Relaxed crystal structures

SrAg2 (Imma), relaxed in r2SCAN:
{"group": "Imma", "cell": {"a": 4.815, "b": 7.729, "c": 8.229}, "sites": [["Sr", "4e", 0, 0.25, 0.5433], ["Ag", "8h", 0, 0.0538, 0.1636]]}

SrAg4Cd2 (I4/mmm), relaxed in r2SCAN:
{"group": "I4/mmm", "cell": {"a": 7.276, "c": 5.639}, "sites": [["Sr", "2a", 0, 0, 0], ["Cd", "4d", 0, 0.5, 0.25], ["Ag", "8h", 0.308, 0.308, 0]]}

SrAg4Sb2 (R-3m), relaxed in r2SCAN:
{"group": "R-3m", "cell": {"a": 4.744, "c": 25.347}, "sites": [["Sr", "3a", 0, 0, 0], ["Sb", "6c", 0, 0, 0.2549], ["Ag", "6c", 0, 0, 0.1432], ["Ag", "6c", 0, 0, 0.4357]]}

SrPd2Ag3 (P6/mmm), relaxed in r2SCAN:
{"group": "P6/mmm", "cell": {"a": 5.548, "c": 4.553}, "sites": [["Sr", "1a", 0, 0, 0], ["Pd", "2c", "1/3", "2/3", 0], ["Ag", "3g", 0.5, 0, 0.5]]}

SrPt2Ag3 (P6/mmm), relaxed in r2SCAN:
{"group": "P6/mmm", "cell": {"a": 5.556, "c": 4.535}, "sites": [["Sr", "1a", 0, 0, 0], ["Pt", "2c", "1/3", "2/3", 0], ["Ag", "3g", 0.5, 0, 0.5]]}

SrPdAg4 (P-6m2), relaxed in r2SCAN:
{"group": "P-6m2", "cell": {"a": 5.605, "c": 4.602}, "sites": [["Sr", "1a", 0, 0, 0], ["Pd", "1c", "1/3", "2/3", 0], ["Ag", "1e", "2/3", "1/3", 0], ["Ag", "3k", 0.4992, 0.5008, 0.5]]}

SrMg2Ag3 (P6/mmm), relaxed in r2SCAN:
{"group": "P6/mmm", "cell": {"a": 5.948, "c": 4.457}, "sites": [["Sr", "1a", 0, 0, 0], ["Mg", "2c", "1/3", "2/3", 0], ["Ag", "3g", 0.5, 0, 0.5]]}

SrMg2Ag3 (Cmmm), relaxed in r2SCAN:
{"group": "Cmmm", "cell": {"a": 5.933, "b": 9.978, "c": 4.638}, "sites": [["Sr", "2a", 0, 0, 0], ["Ag", "4i", 0, 0.3318, 0], ["Ag", "2c", 0.5, 0, 0.5], ["Mg", "4f", 0.25, 0.25, 0.5]]}

SrAg4In2 (I4/mmm), relaxed in r2SCAN:
{"group": "I4/mmm", "cell": {"a": 7.255, "c": 5.796}, "sites": [["Sr", "2a", 0, 0, 0], ["In", "4d", 0, 0.5, 0.25], ["Ag", "8h", 0.308, 0.308, 0]]}

SrPd2Ag3 (Cmmm), relaxed in r2SCAN:
{"group": "Cmmm", "cell": {"a": 5.613, "b": 9.663, "c": 4.486}, "sites": [["Sr", "2a", 0, 0, 0], ["Ag", "4i", 0, 0.3273, 0], ["Ag", "2c", 0.5, 0, 0.5], ["Pd", "4f", 0.25, 0.25, 0.5]]}

SrPdAg4 (Cmmm), relaxed in r2SCAN:
{"group": "Cmmm", "cell": {"a": 5.627, "b": 9.782, "c": 4.558}, "sites": [["Sr", "2a", 0, 0, 0], ["Ag", "4i", 0, 0.3382, 0], ["Pd", "2c", 0.5, 0, 0.5], ["Ag", "4f", 0.25, 0.25, 0.5]]}

SrPd2Ag4 (I4/mmm), relaxed in r2SCAN:
{"group": "I4/mmm", "cell": {"a": 7.022, "c": 5.468}, "sites": [["Sr", "2a", 0, 0, 0], ["Pd", "4d", 0, 0.5, 0.25], ["Ag", "8h", 0.3034, 0.3034, 0]]}

SrPd2Ag3 (Amm2), relaxed in r2SCAN:
{"group": "Amm2", "cell": {"a": 4.537, "b": 5.572, "c": 9.607}, "sites": [["Sr", "2a", 0, 0, 0], ["Pd", "2a", 0, 0, 0.3398], ["Ag", "2a", 0, 0, 0.6609], ["Pd", "2b", 0.5, 0, 0.4999], ["Ag", "4e", 0.5, 0.2487, 0.2508]]}

SrPd2Ag3 (Imm2), relaxed in r2SCAN:
{"group": "Imm2", "cell": {"a": 5.567, "b": 5.465, "c": 7.736}, "sites": [["Sr", "2a", 0, 0, 0], ["Ag", "2b", 0, 0.5, 0.7532], ["Pd", "4c", 0.2497, 0, 0.6313], ["Ag", "4d", 0, 0.2489, 0.3827]]}
